Relaxed structures from a DFT study of a free-standing (11-20) film of 10 cation layers cut from wurtzite (P63mc) GaN; with 1 H2O taken up on each face per 29 Å² cell

They can include metastable forms, forms that only their symmetry keeps from distorting, and reference structures, such as a clean host or a free molecule. Many lattices were held, and may come from another functional. Learned potentials proposed many of the starting structures, and made any amorphous part.

A film (20 Ga, 4 H, 20 N and 2 O atoms), relaxed in r2SCAN+rVV10:
46
Lattice="5.1883 0 0 0 5.516 0 0 0 31.2" pbc="T T F"
O 1.755 4.648 7.025
H 1.938 0.078 7.13
H 4.967 4.141 7.645
N 1.957 1.889 8.444
Ga 2.545 3.699 8.367
N 4.503 3.694 8.45
Ga 0.148 1.997 8.664
Ga 2.577 0.949 9.98
N 4.535 0.946 10.022
Ga 0.026 4.648 10.039
N 1.964 4.626 10.038
N 1.963 1.852 11.629
Ga 2.595 3.696 11.61
N 4.555 3.698 11.607
Ga 0.014 1.862 11.651
Ga 2.597 0.928 13.209
N 4.553 0.927 13.213
Ga 0.01 4.605 13.212
N 1.962 4.605 13.218
Ga 0.009 1.846 14.808
N 1.961 1.844 14.808
Ga 2.602 3.682 14.804
N 4.556 3.683 14.8
Ga 2.603 0.92 16.392
N 4.555 0.922 16.392
Ga 0.007 4.6 16.396
N 1.961 4.599 16.4
Ga 0.002 1.839 17.991
N 1.958 1.84 17.986
Ga 2.603 3.677 17.988
N 4.555 3.677 17.982
Ga 2.607 0.904 19.55
N 4.555 0.915 19.571
N 1.959 4.585 19.593
Ga 5.188 4.588 19.59
N 1.939 1.821 21.178
Ga 5.169 1.818 21.22
Ga 2.618 3.634 21.161
N 4.556 3.657 21.162
Ga 2.741 0.769 22.536
N 4.549 0.878 22.756
N 1.907 4.588 22.75
Ga 5.137 4.584 22.833
H 2.371 4.141 23.554
H 4.53 2.69 24.071
O 4.346 3.636 24.175

A film (20 Ga, 4 H, 20 N and 2 O atoms), relaxed in r2SCAN+rVV10:
46
Lattice="5.1883 0 0 0 5.516 0 0 0 31.2" pbc="T T F"
O 1.754 4.632 7
H 1.937 0.062 7.105
H 4.966 4.126 7.62
Ga 2.544 3.683 8.342
N 1.957 1.873 8.419
N 4.502 3.679 8.425
Ga 0.148 1.982 8.639
Ga 2.578 0.933 9.955
N 4.535 0.931 9.997
Ga 0.027 4.633 10.013
N 1.964 4.611 10.012
Ga 0.016 1.848 11.625
N 1.964 1.838 11.604
Ga 2.596 3.681 11.584
N 4.556 3.684 11.582
Ga 2.599 0.915 13.185
N 4.555 0.914 13.189
Ga 0.012 4.593 13.185
N 1.964 4.592 13.192
Ga 0.011 1.834 14.783
N 1.963 1.832 14.783
Ga 2.602 3.67 14.778
N 4.556 3.671 14.774
Ga 2.602 0.912 16.374
N 4.556 0.913 16.369
Ga 0.008 4.592 16.364
N 1.961 4.589 16.373
Ga 0.01 1.829 17.966
N 1.963 1.829 17.964
Ga 2.597 3.666 17.963
N 4.552 3.667 17.955
Ga 0.005 4.602 19.52
Ga 2.606 0.915 19.567
N 4.561 0.921 19.555
N 1.958 4.587 19.56
N 1.963 1.821 21.147
Ga 2.593 3.644 21.142
N 4.543 3.664 21.146
Ga 0.015 1.836 21.194
Ga 0.055 4.805 22.494
N 1.937 4.634 22.706
N 4.539 0.947 22.758
Ga 2.655 0.983 22.816
H 2.12 4.023 23.517
H 1.003 1.801 24.2
O 1.951 1.994 24.165

A film (20 Ga, 4 H, 20 N and 2 O atoms), relaxed in r2SCAN+rVV10:
46
Lattice="5.1883 0 0 0 5.516 0 0 0 31.2" pbc="T T F"
H 1 4.57 6.977
O 1.949 4.764 7.012
H 2.118 1.276 7.659
N 4.538 3.715 8.417
Ga 2.654 3.752 8.36
N 1.936 1.886 8.47
Ga 0.053 2.057 8.682
Ga 2.592 0.896 10.034
N 4.542 0.916 10.028
Ga 0.015 4.603 9.981
N 1.963 4.589 10.029
N 1.959 1.839 11.616
Ga 2.607 3.683 11.609
N 4.562 3.688 11.619
Ga 0.005 1.853 11.653
Ga 2.598 0.917 13.212
N 4.553 0.918 13.218
Ga 0.012 4.596 13.208
N 1.965 4.596 13.213
Ga 0.01 1.842 14.808
N 1.963 1.839 14.802
Ga 2.604 3.678 14.802
N 4.558 3.679 14.803
Ga 2.604 0.92 16.396
N 4.558 0.921 16.394
Ga 0.01 4.601 16.39
N 1.963 4.597 16.395
Ga 0.012 1.838 17.99
N 1.964 1.838 17.985
Ga 2.598 3.675 17.986
N 4.553 3.677 17.98
Ga 0.005 4.611 19.545
Ga 2.606 0.925 19.589
N 4.561 0.931 19.579
N 1.958 4.597 19.582
Ga 0.014 1.846 21.217
N 1.962 1.832 21.169
Ga 2.591 3.655 21.165
N 4.541 3.675 21.17
Ga 0.052 4.816 22.517
N 1.934 4.645 22.728
Ga 2.652 0.995 22.839
N 4.537 0.958 22.782
H 2.117 4.035 23.539
H 1 1.813 24.223
O 1.949 2.006 24.187
